Relaxed structures: P63/mmc C(0001) on Pnma NiSi(011)

12 cells of C(0001) on 2 of NiSi(011), with [11-20] along [100]; the film is strained by +4.0% and +1.7% in the plane and +0.4% along its normal. The learned potential PET-MAD placed the film on the substrate, for up to three pairs of terminations. DFT then relaxed up to 6 Å on each side of the interface, with the rest of the substrate held and the rest of the film rigid, and the same atoms of each slab alone.

The interface (C96Ni40Si40), relaxed in r2SCAN+rVV10:
176
Lattice="5.109 0 0 0 12.9721 0 0 0 40.32" pbc="T T F"
Si 0.875 1.439 6.908
Si 1.681 4.678 6.899
Si 0.875 7.925 6.908
Si 1.681 11.164 6.899
Ni 2.554 0.145 7.631
Ni 5.108 3.39 7.63
Ni 2.554 6.631 7.631
Ni 5.108 9.876 7.63
Ni 2.486 2.756 7.877
Ni 0.07 5.998 7.87
Ni 2.486 9.242 7.877
Ni 0.07 12.484 7.87
Si 4.177 1.446 8.553
Si 3.487 4.692 8.55
Si 4.177 7.932 8.553
Si 3.487 11.178 8.55
Si 0.937 2.918 9.615
Si 1.618 6.159 9.614
Si 0.937 9.404 9.615
Si 1.618 12.645 9.614
Ni 2.607 1.607 10.348
Ni 5.057 4.851 10.349
Ni 2.607 8.094 10.348
Ni 5.057 11.337 10.349
Ni 0.027 1.036 10.675
Ni 2.529 4.28 10.679
Ni 0.027 7.522 10.675
Ni 2.529 10.766 10.679
Si 4.188 2.966 11.46
Si 3.477 6.21 11.458
Si 4.188 9.451 11.46
Si 3.477 12.696 11.458
Si 1.64 1.331 12.401
Si 0.914 4.574 12.401
Si 1.64 7.817 12.401
Si 0.914 11.06 12.401
Ni 5.068 0.033 13.177
Ni 2.595 3.276 13.177
Ni 5.068 6.519 13.177
Ni 2.595 9.762 13.177
Ni 0.041 2.69 13.528
Ni 2.513 5.933 13.528
Ni 0.041 9.176 13.528
Ni 2.513 12.419 13.528
Si 3.469 1.392 14.304
Si 4.195 4.635 14.304
Si 3.469 7.878 14.304
Si 4.195 11.121 14.304
Si 1.634 3.001 15.266
Si 0.92 6.244 15.267
Si 1.635 9.485 15.268
Si 0.92 12.728 15.267
Ni 5.079 1.687 16.045
Ni 2.585 4.932 16.045
Ni 5.078 8.173 16.048
Ni 2.585 11.416 16.047
Ni 2.508 1.118 16.371
Ni 0.047 4.362 16.372
Ni 2.508 7.604 16.373
Ni 0.047 10.846 16.371
Si 3.498 3.048 17.127
Si 4.164 6.289 17.136
Si 3.5 9.532 17.134
Si 4.164 12.775 17.132
Si 0.928 1.28 18.171
Si 1.625 4.528 18.172
Si 0.929 7.766 18.176
Si 1.625 11.011 18.174
Ni 5.046 3.215 18.868
Ni 2.616 6.457 18.88
Ni 5.048 9.7 18.879
Ni 2.617 12.943 18.878
Ni 2.552 2.578 19.093
Ni 0 5.822 19.109
Ni 2.554 9.065 19.104
Ni 0.002 12.31 19.1
Si 4.231 1.284 19.857
Si 3.431 4.517 19.857
Si 4.231 7.766 19.86
Si 3.436 11.009 19.855
C 1.411 2.159 23.049
C 2.688 4.319 23.049
C 0.136 5.765 23.047
C 2.689 5.765 23.049
C 1.413 6.483 23.041
C 1.414 7.927 23.048
C 3.969 7.927 23.047
C 0.139 8.647 23.049
C 0.136 1.441 23.051
C 2.686 1.44 23.054
C 3.965 2.158 23.054
C 1.411 3.601 23.051
C 3.968 3.601 23.053
C 0.135 4.32 23.052
C 3.966 6.481 23.052
C 2.69 8.644 23.052
C 0.134 10.09 23.052
C 2.686 10.085 23.052
C 1.411 10.808 23.052
C 3.964 10.806 23.056
C 1.407 12.252 23.053
C 3.962 12.252 23.058
C 0.132 12.968 23.055
C 2.684 12.969 23.055
C 1.436 0.784 26.401
C 3.99 0.782 26.401
C 0.158 1.5 26.403
C 2.713 1.503 26.4
C 0.163 2.946 26.401
C 2.715 2.949 26.399
C 1.438 3.667 26.399
C 3.993 3.666 26.399
C 1.436 5.108 26.4
C 3.989 5.108 26.4
C 0.158 5.825 26.4
C 2.712 5.827 26.4
C 0.157 7.271 26.397
C 2.709 7.273 26.398
C 1.433 7.992 26.396
C 3.988 7.989 26.396
C 1.43 9.433 26.398
C 3.988 9.432 26.396
C 2.709 10.147 26.4
C 0.154 10.154 26.396
C 0.153 11.6 26.397
C 2.709 11.593 26.399
C 1.432 12.314 26.398
C 3.985 12.313 26.399
C 0.162 1.384 29.778
C 2.717 1.384 29.778
C 1.44 2.103 29.778
C 3.994 2.103 29.778
C 1.439 3.546 29.778
C 3.994 3.546 29.778
C 0.162 4.265 29.778
C 2.717 4.265 29.778
C 0.162 5.708 29.778
C 2.717 5.708 29.778
C 1.44 6.427 29.778
C 3.994 6.427 29.778
C 1.439 7.87 29.778
C 3.994 7.87 29.778
C 0.162 8.589 29.778
C 2.717 8.589 29.778
C 0.162 10.033 29.778
C 2.717 10.033 29.778
C 1.44 10.751 29.778
C 3.994 10.751 29.778
C 1.439 12.194 29.778
C 3.994 12.194 29.778
C 0.162 12.913 29.778
C 2.717 12.913 29.778
C 1.421 0.716 33.349
C 3.976 0.716 33.349
C 0.144 1.435 33.349
C 2.699 1.435 33.349
C 0.144 2.878 33.349
C 2.699 2.878 33.349
C 1.421 3.597 33.349
C 3.976 3.597 33.349
C 1.421 5.04 33.349
C 3.976 5.04 33.349
C 0.144 5.759 33.349
C 2.699 5.759 33.349
C 0.144 7.202 33.349
C 2.699 7.202 33.349
C 1.421 7.921 33.349
C 3.976 7.921 33.349
C 1.421 9.364 33.349
C 3.976 9.364 33.349
C 0.144 10.083 33.349
C 2.699 10.083 33.349
C 0.144 11.527 33.349
C 2.699 11.527 33.349
C 1.421 12.245 33.349
C 3.976 12.245 33.349

The strained slab of P63/mmc C(0001) alone (C96), relaxed in r2SCAN+rVV10:
96
Lattice="5.109 0 0 0 12.9721 0 0 0 24" pbc="T T F"
C 0.223 1.426 6.97
C 2.776 1.422 6.969
C 1.5 2.143 6.969
C 4.053 2.141 6.969
C 1.498 3.587 6.969
C 4.052 3.585 6.969
C 0.22 4.303 6.969
C 2.776 4.304 6.969
C 0.226 5.747 6.969
C 2.777 5.748 6.969
C 1.501 6.469 6.969
C 4.056 6.463 6.969
C 1.503 7.913 6.969
C 4.063 7.907 6.969
C 0.227 8.633 6.969
C 2.785 8.623 6.969
C 0.222 10.077 6.97
C 2.776 10.067 6.97
C 1.502 10.79 6.969
C 4.051 10.79 6.969
C 1.497 12.235 6.969
C 4.055 12.234 6.969
C 2.776 12.949 6.969
C 0.221 12.954 6.969
C 1.509 0.826 10.38
C 4.066 0.825 10.381
C 0.233 1.546 10.38
C 2.788 1.542 10.381
C 0.23 2.99 10.381
C 2.785 2.986 10.381
C 1.508 3.705 10.38
C 4.061 3.707 10.38
C 1.508 5.148 10.381
C 4.069 5.152 10.381
C 0.235 5.873 10.38
C 2.787 5.864 10.381
C 0.237 7.316 10.38
C 2.788 7.308 10.381
C 1.515 8.032 10.381
C 4.064 8.027 10.38
C 1.505 9.476 10.381
C 4.062 9.472 10.38
C 0.228 10.194 10.38
C 2.785 10.19 10.381
C 0.234 11.638 10.38
C 2.787 11.634 10.381
C 1.511 12.355 10.38
C 4.064 12.353 10.381
C 0.243 0.018 13.77
C 2.797 0.018 13.77
C 0.243 1.462 13.77
C 2.797 1.462 13.77
C 1.52 2.18 13.77
C 4.075 2.18 13.77
C 1.52 3.624 13.77
C 4.074 3.624 13.77
C 0.243 4.343 13.77
C 2.797 4.343 13.77
C 0.243 5.786 13.77
C 2.797 5.786 13.77
C 1.52 6.505 13.77
C 4.075 6.505 13.77
C 1.52 7.948 13.77
C 4.074 7.948 13.77
C 0.243 8.666 13.77
C 2.797 8.666 13.77
C 0.243 10.11 13.77
C 2.797 10.11 13.77
C 1.52 10.829 13.77
C 4.075 10.829 13.77
C 1.52 12.272 13.77
C 4.074 12.272 13.77
C 1.502 0.794 17.341
C 4.056 0.794 17.341
C 0.225 1.512 17.34
C 2.779 1.512 17.34
C 0.225 2.956 17.341
C 2.779 2.956 17.341
C 1.502 3.675 17.34
C 4.056 3.675 17.34
C 1.502 5.118 17.341
C 4.056 5.118 17.341
C 0.225 5.837 17.34
C 2.779 5.837 17.34
C 0.225 7.28 17.341
C 2.779 7.28 17.341
C 1.502 7.998 17.34
C 4.056 7.998 17.34
C 1.502 9.442 17.341
C 4.056 9.442 17.341
C 0.225 10.161 17.34
C 2.779 10.161 17.34
C 0.225 11.604 17.341
C 2.779 11.604 17.341
C 1.502 12.323 17.34
C 4.056 12.323 17.34
